Relaxed structures: Pmmn CuTe(001) on Cmcm Ca3VN3(001)

7 cells of CuTe(001) on 2 of Ca3VN3(001), with [120] along [100]; the film is strained by −0.1% and −1.5% in the plane and +0.7% along its normal. The learned potential PET-MAD placed the film on the substrate, for up to three pairs of terminations. DFT then relaxed up to 6 Å on each side of the interface, with the rest of the substrate held and the rest of the film rigid, and the same atoms of each slab alone.

The interface (54 Ca, 28 Cu, 54 N, 28 Te and 18 V atoms), relaxed in r2SCAN+rVV10:
182
Lattice="5.4002 6.5583 0 -7.9647 6.5583 0 0 0 48" pbc="T T F"
Ca -7.155 5.895 7.11
Ca -0.473 5.895 7.11
V -3.724 8.565 7.142
V 2.959 8.565 7.142
Ca 0.593 2.573 7.205
N -1.967 3.75 7.195
Ca -3.696 5.477 7.207
Ca 2.987 5.477 7.207
N -2.324 7.412 7.248
N 4.359 7.412 7.248
N -5.35 7.768 7.188
N 1.333 7.768 7.188
Ca -0.689 9.131 7.205
N -3.25 10.308 7.195
Ca -0.885 0.731 9.649
N 0.662 2.843 9.627
Ca -1.914 3.931 9.621
V -5.564 4.583 9.584
V 1.119 4.583 9.584
N -3.946 5.366 9.626
N 2.737 5.366 9.626
N -6.962 5.736 9.587
N -0.28 5.736 9.587
Ca -2.167 7.289 9.649
Ca -5.504 7.684 9.621
Ca 1.178 7.684 9.621
N -0.62 9.401 9.627
Ca -3.197 10.489 9.621
N -1.012 0.833 12.107
V -2.411 1.986 12.107
Ca 0.626 2.636 12.107
N -1.947 3.732 12.107
Ca -3.749 5.439 12.107
Ca 2.934 5.439 12.107
Ca -7.101 5.847 12.107
Ca -0.419 5.847 12.107
N -2.294 7.391 12.107
N -5.318 7.753 12.107
N 1.364 7.753 12.107
V -3.694 8.544 12.107
Ca -0.657 9.194 12.107
N -3.229 10.29 12.107
Ca -0.864 0.711 14.63
N 0.665 2.827 14.63
Ca -1.908 3.923 14.63
V -5.553 4.573 14.63
V 1.129 4.573 14.63
N -3.929 5.364 14.63
N 2.754 5.364 14.63
N -6.953 5.725 14.63
N -0.27 5.725 14.63
Ca -2.146 7.269 14.63
Ca -5.498 7.678 14.63
Ca 1.184 7.678 14.63
N -0.618 9.385 14.63
Ca -3.19 10.481 14.63
N -1.012 0.833 17.153
V -2.411 1.986 17.153
Ca 0.626 2.636 17.153
N -1.947 3.732 17.153
Ca -3.749 5.439 17.153
Ca 2.934 5.439 17.153
Ca -7.101 5.847 17.153
Ca -0.419 5.847 17.153
N -2.294 7.391 17.153
N -5.318 7.753 17.153
N 1.364 7.753 17.153
V -3.694 8.544 17.153
Ca -0.657 9.194 17.153
N -3.229 10.29 17.153
Ca -0.864 0.711 19.676
N 0.665 2.827 19.676
Ca -1.908 3.923 19.676
V -5.553 4.573 19.676
V 1.129 4.573 19.676
N -3.929 5.364 19.676
N 2.754 5.364 19.676
N -6.953 5.725 19.676
N -0.27 5.725 19.676
Ca -2.146 7.269 19.676
Ca -5.498 7.678 19.676
Ca 1.184 7.678 19.676
N -0.618 9.385 19.676
Ca -3.19 10.481 19.676
N -1.012 0.833 22.199
V -2.411 1.986 22.199
Ca 0.626 2.636 22.199
N -1.947 3.732 22.199
Ca -3.749 5.439 22.199
Ca 2.934 5.439 22.199
Ca -7.101 5.847 22.199
Ca -0.419 5.847 22.199
N -2.294 7.391 22.199
N -5.318 7.753 22.199
N 1.364 7.753 22.199
V -3.694 8.544 22.199
Ca -0.657 9.194 22.199
N -3.229 10.29 22.199
Ca 1.168 7.625 24.648
Ca -0.826 0.724 24.713
N 0.631 2.791 24.73
Ca -1.977 3.933 24.729
N 2.698 5.309 24.652
N -3.942 5.434 24.723
N -6.956 5.741 24.684
N -0.311 5.692 24.705
Ca -2.132 7.269 24.699
Ca -5.49 7.663 24.715
N -0.56 9.414 24.689
Ca -3.152 10.504 24.659
V 1.074 4.534 24.775
V -5.549 4.612 24.778
N -2.233 3.567 27.044
N -2.239 7.518 27.028
N 1.422 7.625 26.974
N -5.115 7.932 27.043
N -3.204 10.322 26.994
Ca 2.934 5.438 27.079
N 4.323 7.397 27.074
Ca -0.51 9.156 27.202
Ca 0.672 2.465 27.263
Ca -3.719 5.578 27.294
Ca -0.432 5.922 27.331
V 2.908 8.455 27.497
V -3.575 8.658 27.464
Ca -1.909 12.292 27.494
Te 0.016 10.974 29.777
Te -0.278 3.546 30.102
Te -1.828 6.208 30.07
Te 1.77 8.13 30.051
Te -3.462 9.054 30.133
Te 3.13 5.32 30.184
Te -6.894 7.368 30.166
Cu -3.561 5.129 31.645
Cu -1.526 9.857 31.637
Cu -0.118 7.242 31.716
Cu -2.111 2.687 31.797
Cu -5.086 8.07 31.839
Cu 1.358 4.505 31.901
Cu 4.853 6.333 31.856
Cu -6.005 5.638 32.105
Cu 2.373 6.86 32.333
Cu -2.596 7.486 32.278
Cu 0.876 9.486 32.335
Cu -4.127 10.505 32.329
Cu 0.359 2.205 32.354
Cu -1.11 4.978 32.385
Te -2.297 11.349 33.83
Te 2.175 2.964 33.948
Te -4.381 6.577 33.864
Te -0.927 8.59 33.893
Te -1.292 1.193 33.962
Te -2.841 3.977 33.984
Te 0.65 5.942 33.974
Te -0.33 3.463 37.158
Te -5.286 4.4 37.158
Te 3.122 5.337 37.158
Te -1.834 6.274 37.158
Te -6.79 7.211 37.158
Te 1.618 8.148 37.158
Te -3.338 9.085 37.158
Cu -2.055 2.529 38.834
Cu 1.397 4.403 38.834
Cu -3.56 5.34 38.834
Cu 4.849 6.277 38.834
Cu -0.107 7.213 38.834
Cu -5.064 8.15 38.834
Cu -1.612 10.024 38.834
Cu 0.42 2.056 39.343
Cu -1.084 4.866 39.343
Cu -6.041 5.803 39.343
Cu 2.368 6.74 39.343
Cu -2.589 7.677 39.343
Cu 0.864 9.551 39.343
Cu -4.093 10.488 39.343
Te -1.305 1.114 41.027
Te 2.147 2.988 41.027
Te -2.809 3.925 41.027
Te 0.643 5.799 41.027
Te -4.313 6.736 41.027
Te -0.861 8.61 41.027
Te -2.365 11.42 41.027

The strained slab of Pmmn CuTe(001) alone (28 Cu and 28 Te atoms), relaxed in r2SCAN+rVV10:
56
Lattice="5.4002 6.5583 0 -7.9647 6.5583 0 0 0 24" pbc="T T F"
Te -0.341 3.462 6.537
Te -5.301 4.392 6.537
Te 3.11 5.335 6.538
Te -1.848 6.267 6.534
Te -6.803 7.207 6.538
Te 1.607 8.144 6.533
Te -3.351 9.078 6.537
Cu -2.067 2.525 8.213
Cu 1.383 4.402 8.216
Cu -3.574 5.329 8.212
Cu 4.832 6.275 8.216
Cu -0.121 7.207 8.21
Cu -5.076 8.142 8.215
Cu -1.623 10.012 8.216
Cu 0.411 2.056 8.718
Cu -1.096 4.868 8.72
Cu -6.053 5.802 8.716
Cu 2.354 6.747 8.72
Cu -2.596 7.667 8.718
Cu 0.855 9.546 8.719
Cu -4.102 10.484 8.716
Te -1.316 1.12 10.391
Te 2.137 2.993 10.389
Te -2.821 3.927 10.391
Te 0.632 5.803 10.391
Te -4.325 6.735 10.389
Te -0.873 8.61 10.39
Te -2.376 11.421 10.388
Te -0.338 3.462 13.567
Te -5.295 4.399 13.567
Te 3.114 5.336 13.567
Te -1.842 6.273 13.567
Te -6.799 7.21 13.567
Te 1.61 8.147 13.567
Te -3.347 9.084 13.567
Cu -2.064 2.528 15.243
Cu 1.388 4.402 15.243
Cu -3.568 5.339 15.243
Cu 4.841 6.275 15.243
Cu -0.116 7.212 15.243
Cu -5.072 8.149 15.243
Cu -1.62 10.023 15.243
Cu 0.411 2.055 15.752
Cu -1.093 4.865 15.752
Cu -6.049 5.802 15.752
Cu 2.359 6.739 15.752
Cu -2.597 7.676 15.752
Cu 0.855 9.55 15.752
Cu -4.101 10.487 15.752
Te -1.313 1.113 17.436
Te 2.139 2.987 17.436
Te -2.817 3.924 17.436
Te 0.635 5.798 17.436
Te -4.321 6.735 17.436
Te -0.869 8.608 17.436
Te -2.373 11.419 17.436
